Relaxed surfaces of YVO3 (Pnma)

Miller indices refer to the conventional cell with roughly a = 5.6 Å, b = 7.5 Å, c = 5.3 Å. A slab's termination, or an adsorbate's site, needn't be the most stable one. Unless it was free, the lattice is the bulk crystal's, which may come from another functional.

A (121) slab with NH3 added as an adsorbate (H3NO36V12Y12, net moment 24 μB), relaxed in r2SCAN+U with the first 19 atoms held:
64
Lattice="7.7521 0 0 -0.5794 10.7942 0 0 0 23.0151" pbc="T T F"
O 6.972 9.036 6.51
O 3.796 1.611 6.642
O -0.143 3.356 6.705
O 3.999 7.006 6.702
O 1.987 5.056 7.007
Y 1.964 2.719 7.409
Y 5.688 2.66 7.494
V 0.128 5.066 7.532
V -0.319 10.418 7.503
V 4.113 0.007 7.562
V 3.808 5.365 7.564
O 1.713 10.048 7.633
O 6.119 0.451 7.688
Y 5.842 7.707 7.78
Y 2.162 7.867 7.775
O 5.847 5.197 7.958
O 0.218 6.924 8.352
O 3.653 3.586 8.577
O 4.158 9.01 8.612
O 0.877 1.335 8.733
O 0.589 4.158 9.244
O 3.224 6.398 9.152
O 7.216 9.555 9.305
O 3.92 0.738 9.381
O 6.056 2.519 9.664
Y 6.031 0.04 9.982
O 5.858 7.26 10.243
Y 1.405 10.734 10.167
V 0.286 2.493 10.251
V 4.158 2.491 10.252
V 0.002 7.887 10.255
V 3.865 7.888 10.257
O 1.887 8.523 10.259
Y 6.336 5.046 10.359
Y 2.277 4.957 10.551
O 2.261 2.459 10.85
O 4.395 4.235 11.131
O 0.544 6.262 11.242
O -0.034 0.849 11.296
O 4.516 9.373 11.362
O 7.447 3.648 11.785
O 4.666 1.388 11.936
O 3.57 6.749 11.895
O -0.225 8.872 12.147
O 1.897 10.583 12.564
Y 5.597 7.898 12.717
Y 1.865 8.015 12.744
O 2.206 4.512 12.85
V 4.193 4.966 12.947
O 6.004 5.721 12.852
Y 2.654 2.295 13.004
V 3.926 10.385 12.959
V -0.137 10.704 12.989
Y 6.366 2.248 13.079
V 0.263 5.277 13.058
O 5.756 10.714 13.52
O 0.731 1.62 13.845
O 3.746 8.747 13.809
O 4.55 3.369 13.893
O 0.722 6.76 14.025
N -0.151 4.296 15.008
H 0.301 3.419 15.26
H 6.627 4.267 15.303
H 0.291 5.065 15.511

A (121) slab with NH3 added as an adsorbate (H3NO36V12Y12, net moment 24 μB), relaxed in r2SCAN+U with the first 19 atoms held:
64
Lattice="7.7521 0 0 -0.5794 10.7942 0 0 0 23.0151" pbc="T T F"
O 6.972 9.036 6.51
O 3.796 1.611 6.642
O -0.143 3.356 6.705
O 3.999 7.006 6.702
O 1.987 5.056 7.007
Y 1.964 2.719 7.409
Y 5.688 2.66 7.494
V 0.128 5.066 7.532
V -0.319 10.418 7.503
V 4.113 0.007 7.562
V 3.808 5.365 7.564
O 1.713 10.048 7.633
O 6.119 0.451 7.688
Y 5.842 7.707 7.78
Y 2.162 7.867 7.775
O 5.847 5.197 7.958
O 0.218 6.924 8.352
O 3.653 3.586 8.577
O 4.158 9.01 8.612
O 0.87 1.336 8.716
O 0.601 4.155 9.249
O 3.23 6.398 9.155
O 7.214 9.549 9.314
O 3.92 0.739 9.372
O 6.054 2.536 9.669
Y 6.009 0.013 9.995
O 5.856 7.234 10.15
Y 1.402 10.741 10.145
V 0.29 2.482 10.233
V 4.155 2.486 10.249
V -0.048 7.877 10.269
V 3.894 7.882 10.263
O 1.877 8.525 10.284
Y 6.299 5.022 10.367
Y 2.329 4.939 10.544
O 2.26 2.455 10.839
O 4.383 4.213 11.182
O 0.603 6.262 11.249
O 7.698 0.826 11.273
O 4.523 9.335 11.403
O 7.492 3.618 11.791
O 4.651 1.352 11.894
O 3.589 6.757 11.898
O -0.293 8.773 12.247
O 1.836 10.572 12.48
Y 1.866 8.088 12.624
O 6.169 5.66 12.69
O 2.146 4.482 12.897
V 0.306 5.195 12.899
Y 5.45 7.806 12.932
V 3.888 10.41 12.941
Y 2.621 2.296 13.011
V -0.183 10.664 12.97
Y 6.324 2.198 13.071
V 4.234 4.998 13.066
O 5.707 10.694 13.532
O 0.687 1.597 13.8
O 3.535 8.849 13.832
O 4.549 3.287 13.864
O 0.779 6.718 14.103
N 4.488 6.338 14.605
H 1.155 6.47 14.952
H 3.736 6.794 15.107
H 5.058 5.854 15.292

A (121) slab with NH3 added as an adsorbate (H3NO36V12Y12, net moment 24 μB), relaxed in r2SCAN+U with the first 19 atoms held:
64
Lattice="7.7521 0 0 -0.5794 10.7942 0 0 0 23.0151" pbc="T T F"
O 6.972 9.036 6.51
O 3.796 1.611 6.642
O -0.143 3.356 6.705
O 3.999 7.006 6.702
O 1.987 5.056 7.007
Y 1.964 2.719 7.409
Y 5.688 2.66 7.494
V 0.128 5.066 7.532
V -0.319 10.418 7.503
V 4.113 0.007 7.562
V 3.808 5.365 7.564
O 1.713 10.048 7.633
O 6.119 0.451 7.688
Y 5.842 7.707 7.78
Y 2.162 7.867 7.775
O 5.847 5.197 7.958
O 0.218 6.924 8.352
O 3.653 3.586 8.577
O 4.158 9.01 8.612
O 0.874 1.338 8.736
O 0.598 4.154 9.241
O 3.225 6.399 9.151
O 7.213 9.554 9.305
O 3.923 0.741 9.383
O 6.063 2.53 9.665
Y 6.042 0.052 9.996
O 5.857 7.254 10.237
V -0.006 7.892 10.248
V 3.869 7.889 10.247
Y 1.399 10.745 10.177
V 0.289 2.492 10.264
V 4.166 2.49 10.255
Y 6.345 5.034 10.349
O 1.886 8.52 10.267
Y 2.295 4.943 10.541
O 2.271 2.471 10.852
O 4.407 4.245 11.13
O 0.54 6.238 11.221
O -0.026 0.858 11.316
O 4.505 9.376 11.359
O 7.465 3.663 11.799
O 4.689 1.382 11.923
O 3.587 6.767 11.899
O -0.232 8.843 12.118
O 1.911 10.58 12.525
Y 5.573 7.908 12.708
Y 1.898 8.078 12.702
O 2.212 4.538 12.848
O 6.04 5.733 12.89
Y 2.634 2.311 13.012
V 4.228 4.955 12.958
V 0.317 5.367 13.017
V 3.946 10.413 12.952
Y 6.406 2.217 13.081
V -0.091 10.638 13.075
O 5.748 10.7 13.536
O 3.726 8.771 13.823
O 0.742 1.618 13.852
O 4.551 3.351 13.863
O 0.759 6.774 14.027
H 0.367 8.559 15.024
N 0.3 9.584 14.997
H -0.525 9.853 15.526
H 1.1 9.947 15.505

A (121) slab with NH3 added as an adsorbate (H3NO36V12Y12, net moment 24 μB), relaxed in r2SCAN+U with the first 19 atoms held:
64
Lattice="7.7521 0 0 -0.5794 10.7942 0 0 0 23.0151" pbc="T T F"
O 6.972 9.036 6.51
O 3.796 1.611 6.642
O -0.143 3.356 6.705
O 3.999 7.006 6.702
O 1.987 5.056 7.007
Y 1.964 2.719 7.409
Y 5.688 2.66 7.494
V 0.128 5.066 7.532
V -0.319 10.418 7.503
V 4.113 0.007 7.562
V 3.808 5.365 7.564
O 1.713 10.048 7.633
O 6.119 0.451 7.688
Y 5.842 7.707 7.78
Y 2.162 7.867 7.775
O 5.847 5.197 7.958
O 0.218 6.924 8.352
O 3.653 3.586 8.577
O 4.158 9.01 8.612
O 0.876 1.333 8.725
O 0.601 4.147 9.237
O 3.228 6.399 9.152
O 7.212 9.545 9.304
O 3.925 0.735 9.38
O 6.059 2.522 9.665
Y 6.031 0.041 9.982
O 5.854 7.255 10.244
V 3.867 7.888 10.249
Y 1.406 10.744 10.161
V 0.289 2.493 10.254
V 4.163 2.491 10.258
V -0.006 7.882 10.253
O 1.883 8.521 10.274
Y 6.314 5.024 10.371
Y 2.308 4.931 10.539
O 2.267 2.447 10.844
O 4.405 4.209 11.171
O 0.541 6.233 11.213
O -0.024 0.832 11.274
O 4.5 9.375 11.366
O 7.456 3.651 11.787
O 4.664 1.38 11.938
O 3.579 6.768 11.895
O -0.232 8.843 12.173
O 1.893 10.567 12.561
Y 5.573 7.899 12.711
Y 1.896 8.081 12.705
O 2.194 4.517 12.827
O 6.054 5.73 12.875
Y 2.653 2.325 13.013
V 4.176 5.03 13.043
V 0.312 5.356 13
V 3.94 10.414 12.959
V -0.138 10.726 12.988
Y 6.333 2.281 13.095
O 5.753 10.727 13.515
O 0.716 1.633 13.81
O 3.744 8.762 13.834
O 4.522 3.335 13.903
O 0.865 6.7 14.037
H 2.623 5.97 14.935
N 3.648 5.991 14.941
H 3.881 6.968 15.111
H 3.984 5.425 15.711
